Relaxed point defects in ZnMg3O4 (I-43m)

Each is one defect in a periodic cell, named by the atoms that it adds and removes. Nearby atoms may have rearranged, and its site needn't be the most stable one. Unless it was free, the lattice is the bulk crystal's, which may come from another functional.

Li in place of one Mg atom (LiMg47O64Zn16, charge +1), relaxed in r2SCAN:
128
Lattice="-8.4418 -8.4418 0 -8.4418 0 -8.4418 0 -8.4418 -8.4418" pbc="T T T"
Li -13.719 -13.491 -16.062
Zn -15.884 -15.766 -15.813
Mg -11.615 -11.632 -15.844
Zn -9.511 -9.506 -15.823
O -13.731 -14.229 -14.345
Mg -15.844 -13.773 -13.818
Zn -11.571 -13.753 -13.805
Zn -13.719 -11.478 -13.791
O -11.647 -11.628 -13.746
Mg -9.508 -11.618 -13.717
Mg -11.61 -9.49 -13.723
O -9.519 -9.515 -13.684
Mg -7.417 -9.512 -13.709
Mg -9.511 -7.398 -13.713
O -7.407 -7.426 -13.668
Mg -13.716 -16.008 -13.536
O -7.321 -5.294 -11.669
Mg -11.583 -15.845 -11.594
O -11.662 -13.753 -11.643
Mg -9.506 -13.715 -11.616
Mg -15.807 -11.621 -11.628
O -13.732 -11.613 -11.621
Zn -11.603 -11.596 -11.604
O -9.497 -11.609 -11.609
Mg -7.398 -11.615 -11.602
Mg -13.718 -9.486 -11.613
O -11.625 -9.466 -11.599
Mg -9.51 -9.498 -11.595
O -7.393 -9.504 -11.627
Mg -5.275 -9.542 -11.563
Mg -11.604 -7.376 -11.615
O -9.503 -7.386 -11.622
Mg -7.409 -7.405 -11.592
O -5.274 -7.417 -11.574
Mg -9.485 -5.277 -11.62
Zn -13.717 -13.73 -11.462
Mg -13.724 -7.314 -9.62
Zn -9.505 -15.82 -9.501
Mg -11.612 -13.722 -9.488
O -9.538 -13.69 -9.526
Mg -7.389 -13.708 -9.483
Mg -13.716 -11.61 -9.489
O -11.629 -11.599 -9.466
Mg -9.508 -11.601 -9.494
O -7.399 -11.628 -9.504
Mg -5.274 -11.615 -9.497
Zn -15.822 -9.494 -9.497
Mg -11.62 -9.468 -9.474
O -9.545 -9.509 -9.512
Zn -7.39 -9.51 -9.495
O -5.244 -9.5 -9.498
Mg -3.154 -9.504 -9.492
O -11.689 -7.367 -9.452
Zn -9.505 -7.376 -9.494
O -7.359 -7.363 -9.521
Mg -5.277 -7.41 -9.475
O -3.195 -7.386 -9.5
Mg -11.609 -5.261 -9.482
O -9.46 -5.252 -9.523
Mg -7.383 -5.285 -9.479
Mg -9.482 -3.167 -9.501
O -7.362 -3.197 -9.504
O -13.696 -9.446 -9.445
O -5.275 -5.282 -9.439
Mg -9.532 -13.713 -7.401
O -7.511 -13.687 -7.429
Mg -11.605 -11.62 -7.376
O -9.52 -11.614 -7.384
Mg -7.377 -11.631 -7.408
O -5.275 -11.55 -7.416
Mg -13.723 -9.649 -7.355
Zn -9.498 -9.501 -7.38
O -7.365 -9.524 -7.363
Mg -5.277 -9.484 -7.406
O -3.19 -9.501 -7.385
O -11.7 -9.443 -7.367
O -9.508 -7.374 -7.36
Zn -7.381 -7.386 -7.377
O -5.25 -7.387 -7.385
Mg -3.17 -7.394 -7.385
O -1.1 -7.377 -7.364
Mg -9.461 -5.27 -7.396
Mg -5.275 -5.287 -7.367
O -3.171 -5.28 -7.412
O -11.482 -5.249 -7.434
O -7.382 -5.248 -7.381
O -9.47 -3.169 -7.384
Mg -7.389 -3.171 -7.381
O -5.276 -3.201 -7.409
O -7.307 -1.028 -7.351
Mg -11.568 -7.31 -7.348
O -13.695 -6.925 -6.997
O -7.339 -11.661 -5.294
Mg -9.484 -11.625 -5.28
Mg -11.579 -9.516 -5.265
Mg -7.385 -9.483 -5.287
O -5.276 -9.44 -5.277
Mg -9.481 -7.395 -5.27
Mg -5.275 -7.374 -5.279
O -3.165 -7.415 -5.275
O -9.463 -5.279 -5.269
Mg -7.388 -5.275 -5.267
O -5.301 -5.299 -5.291
Zn -3.155 -5.287 -5.275
O -1.027 -5.286 -5.275
O -7.422 -3.163 -5.276
O -3.135 -3.146 -5.299
O -5.277 -1.073 -5.271
O -9.477 -9.517 -5.246
O -11.584 -7.442 -5.241
O -7.387 -7.384 -5.246
Zn -5.281 -3.193 -5.249
Mg -9.481 -9.507 -3.161
O -7.369 -9.505 -3.197
O -9.488 -7.388 -3.182
Mg -7.39 -7.38 -3.169
O -5.275 -7.416 -3.194
O -7.43 -5.277 -3.164
Zn -5.282 -5.259 -3.165
Zn -3.146 -3.171 -3.154
O -0.992 -3.176 -3.176
O -3.159 -1.039 -3.161
O -3.123 -5.3 -3.144
O -5.306 -3.137 -3.141
O -5.276 -5.264 -1.1
O -1.058 -1.076 -1.079
O -7.321 -7.358 -1.046
O -3.15 -3.16 -1.037

Li in place of one Mg atom (LiMg95O128Zn32, charge -1), relaxed in r2SCAN:
256
Lattice="8.4418 8.4418 -8.4418 8.4418 8.4418 8.4418 8.4418 -8.4418 -8.4418" pbc="T T T"
Mg 13.719 -1.055 -13.717
O 13.717 1.028 -13.718
Mg 15.836 1.058 -13.725
O 15.848 3.166 -13.713
Mg 11.609 -1.058 -11.604
O 13.72 -1.027 -11.607
O 11.607 1.03 -11.609
Mg 13.719 1.054 -11.609
O 15.828 1.055 -11.635
O 13.742 3.14 -11.581
Zn 11.603 3.162 -11.603
Mg 15.832 3.167 -11.613
O 17.903 3.166 -11.602
Mg 9.525 -5.277 -9.465
Mg 11.608 -3.195 -9.469
Zn 9.507 -1.067 -9.497
Mg 13.715 -1.06 -9.492
O 11.634 -1.047 -9.503
O 9.522 1.082 -9.523
Mg 11.607 1.053 -9.497
O 13.691 1.057 -9.498
Zn 15.824 1.059 -9.503
O 11.607 3.165 -9.47
Mg 13.718 3.166 -9.498
O 15.826 3.193 -9.496
Mg 17.938 3.166 -9.501
O 9.497 5.247 -9.498
O 17.939 5.249 -9.496
Mg 11.608 5.278 -9.499
O 13.719 5.274 -9.47
Mg 15.83 5.277 -9.497
Mg 20.051 5.276 -9.502
Li 11.612 -5.266 -7.389
O 9.436 -5.25 -7.386
Mg 9.527 -3.194 -7.387
O 11.606 -3.105 -7.412
Zn 7.387 -1.065 -7.382
O 9.513 -1.073 -7.362
Mg 11.607 -1.054 -7.387
O 13.697 -1.048 -7.387
Zn 9.5 1.057 -7.383
O 11.635 1.059 -7.387
Mg 13.72 1.052 -7.388
O 15.805 1.082 -7.362
O 9.497 3.192 -7.386
Mg 11.608 3.167 -7.387
O 13.719 3.165 -7.414
Mg 15.83 3.165 -7.388
O 17.94 3.193 -7.386
O 7.385 5.248 -7.386
O 15.83 5.247 -7.386
Mg 9.494 5.279 -7.388
O 11.608 5.272 -7.415
Mg 13.719 5.277 -7.387
Mg 17.938 5.277 -7.388
O 20.049 5.276 -7.414
Zn 7.392 7.392 -7.383
O 9.516 7.354 -7.362
Mg 11.606 7.387 -7.389
O 13.698 7.378 -7.386
Zn 15.818 7.387 -7.382
O 17.966 7.359 -7.361
Mg 20.05 7.387 -7.388
O 22.131 7.385 -7.386
O 11.633 9.434 -7.386
O 15.81 9.514 -7.362
O 24.237 9.516 -7.362
Zn 5.285 -5.281 -5.28
Mg 9.522 -5.274 -5.306
Mg 7.391 -3.169 -5.279
O 9.465 -3.163 -5.276
Zn 11.602 -3.199 -5.328
O 5.3 -3.139 -5.301
Mg 5.276 -1.055 -5.274
Mg 9.501 -1.06 -5.28
Mg 13.712 -1.061 -5.278
O 11.606 -1.02 -5.274
O 5.277 1.028 -5.278
O 13.719 1.031 -5.277
Mg 7.387 1.054 -5.276
Mg 11.608 1.053 -5.274
Mg 15.829 1.053 -5.275
O 11.582 3.141 -5.302
Zn 5.28 3.162 -5.276
O 7.415 3.166 -5.279
Mg 9.496 3.167 -5.275
Zn 13.723 3.161 -5.28
O 15.854 3.166 -5.279
Mg 17.939 3.167 -5.271
O 5.302 5.302 -5.302
Mg 7.387 5.277 -5.275
O 9.469 5.275 -5.276
Zn 11.603 5.285 -5.28
O 13.744 5.299 -5.301
Mg 15.829 5.276 -5.274
O 17.911 5.277 -5.278
Zn 20.046 5.28 -5.276
Mg 9.499 7.394 -5.283
O 11.607 7.406 -5.271
Mg 13.714 7.391 -5.28
Mg 17.937 7.387 -5.275
O 20.049 7.415 -5.278
Mg 11.609 9.523 -5.307
O 13.72 9.465 -5.276
Mg 15.823 9.501 -5.28
Mg 20.05 9.496 -5.275
O 15.863 11.606 -5.274
O 7.385 -1.054 -5.247
O 9.497 1.058 -5.249
O 7.386 7.386 -5.247
O 15.829 7.385 -5.247
O 9.497 9.497 -5.246
O 17.941 9.497 -5.249
O 11.586 11.587 -5.239
Zn 5.282 -3.16 -3.161
O 7.413 -3.164 -3.165
Mg 9.503 -3.171 -3.174
Mg 3.166 -1.051 -3.161
Mg 7.388 -1.054 -3.165
O 9.496 -1.055 -3.193
Mg 11.61 -1.061 -3.174
O 5.278 -1.029 -3.165
O 13.719 -1.027 -3.165
O 11.607 1.03 -3.164
Mg 5.271 1.06 -3.161
O 7.387 1.054 -3.193
Mg 9.496 1.053 -3.166
Mg 13.718 1.054 -3.166
O 15.827 1.055 -3.193
Mg 7.384 3.167 -3.163
O 9.472 3.165 -3.167
Zn 11.603 3.161 -3.161
Mg 15.832 3.166 -3.162
O 17.903 3.166 -3.171
Zn 5.276 5.276 -3.154
O 7.415 5.278 -3.165
Mg 9.496 5.277 -3.167
Zn 13.724 5.282 -3.161
O 15.855 5.278 -3.165
Mg 17.943 5.271 -3.161
Mg 7.388 7.388 -3.166
O 9.497 7.386 -3.193
Mg 11.608 7.39 -3.171
O 13.719 7.413 -3.165
Mg 15.829 7.388 -3.166
O 17.938 7.387 -3.193
Mg 9.502 9.502 -3.172
O 11.607 9.461 -3.16
Mg 13.712 9.504 -3.175
O 15.829 9.496 -3.193
Mg 17.936 9.496 -3.166
Zn 11.606 11.606 -3.17
Mg 15.822 11.61 -3.175
O 17.914 11.607 -3.164
O 11.582 -3.131 -3.136
O 5.313 3.141 -3.146
O 13.741 3.141 -3.142
Zn 3.16 3.16 -3.149
O 11.582 5.3 -3.139
O 20.025 5.313 -3.146
O 13.753 11.582 -3.136
Zn 1.064 -1.051 -1.052
O 3.194 -1.063 -1.062
O 7.363 -1.081 -1.082
Zn 9.501 -1.06 -1.061
O 11.634 -1.054 -1.055
Mg 13.719 -1.055 -1.056
O 5.251 1.054 -1.057
Zn 7.375 1.065 -1.055
O 9.524 1.08 -1.081
Mg 11.608 1.053 -1.056
O 13.689 1.056 -1.057
Zn 15.832 1.064 -1.052
O 3.166 3.167 -1.087
O 7.394 3.193 -1.062
Mg 9.494 3.165 -1.055
Mg 13.719 3.166 -1.057
O 15.82 3.194 -1.062
O 9.499 5.249 -1.056
Mg 7.382 5.273 -1.05
Mg 11.608 5.276 -1.056
O 17.937 5.251 -1.057
O 7.362 7.362 -1.082
Zn 9.5 7.383 -1.061
O 11.635 7.385 -1.054
Mg 13.719 7.388 -1.056
O 15.802 7.363 -1.082
O 9.522 9.522 -1.079
Mg 11.608 9.496 -1.059
O 13.691 9.497 -1.055
Zn 15.823 9.501 -1.061
Mg 13.718 11.609 -1.06
O 15.83 11.634 -1.055
Mg 17.937 11.608 -1.056
Mg 15.829 13.719 -1.056
Mg 5.273 -1.049 -1.049
Mg 3.165 1.083 -1.023
Mg 5.246 3.166 -1.027
O 11.607 3.166 -1.028
O 5.278 5.278 -1.029
O 13.716 5.277 -1.029
Mg 15.835 5.274 -1.05
O 11.607 11.607 -1.028
O 13.718 13.719 -1.027
O 5.338 3.165 1.03
O 13.714 3.166 1.027
O 11.607 5.277 1.027
O 13.717 11.607 1.028
Zn 1.114 1.114 1.061
Mg 5.247 1.086 1.055
Zn 9.498 1.058 1.059
O 11.634 1.056 1.055
Mg 13.72 1.052 1.053
Mg 7.388 3.166 1.054
O 9.502 3.193 1.055
Mg 11.608 3.166 1.055
Mg 15.829 3.164 1.053
Mg 5.244 5.243 1.057
O 7.394 5.256 1.055
Mg 9.494 5.278 1.054
Mg 13.719 5.277 1.055
O 15.821 5.256 1.056
Zn 7.375 7.375 1.061
O 9.524 7.364 1.081
Mg 11.607 7.388 1.054
O 13.689 7.388 1.056
Zn 9.501 9.501 1.06
O 11.635 9.498 1.056
Mg 13.718 9.496 1.054
O 15.801 9.524 1.08
Mg 11.609 11.609 1.055
Mg 15.828 11.608 1.054
Mg 13.718 13.718 1.055
O 11.583 3.14 3.14
Zn 5.242 3.161 3.114
O 5.307 5.307 3.142
O 11.582 11.582 3.141
Mg 9.495 3.166 3.167
Mg 7.381 5.27 3.164
O 9.472 5.277 3.165
Zn 11.603 5.281 3.162
O 7.388 7.388 3.194
Mg 9.495 7.387 3.167
O 11.607 7.412 3.163
O 9.497 9.497 3.191
Mg 11.608 9.497 3.171
O 9.497 7.385 5.249
Zn 5.273 5.273 5.271
O 7.415 5.278 5.277
Mg 9.495 5.277 5.276
O 11.583 5.3 5.299
Mg 7.387 7.387 5.276
Mg 9.5 9.5 5.281
O 11.608 9.461 5.271
O 7.36 7.36 7.359
O 9.52 9.52 7.356
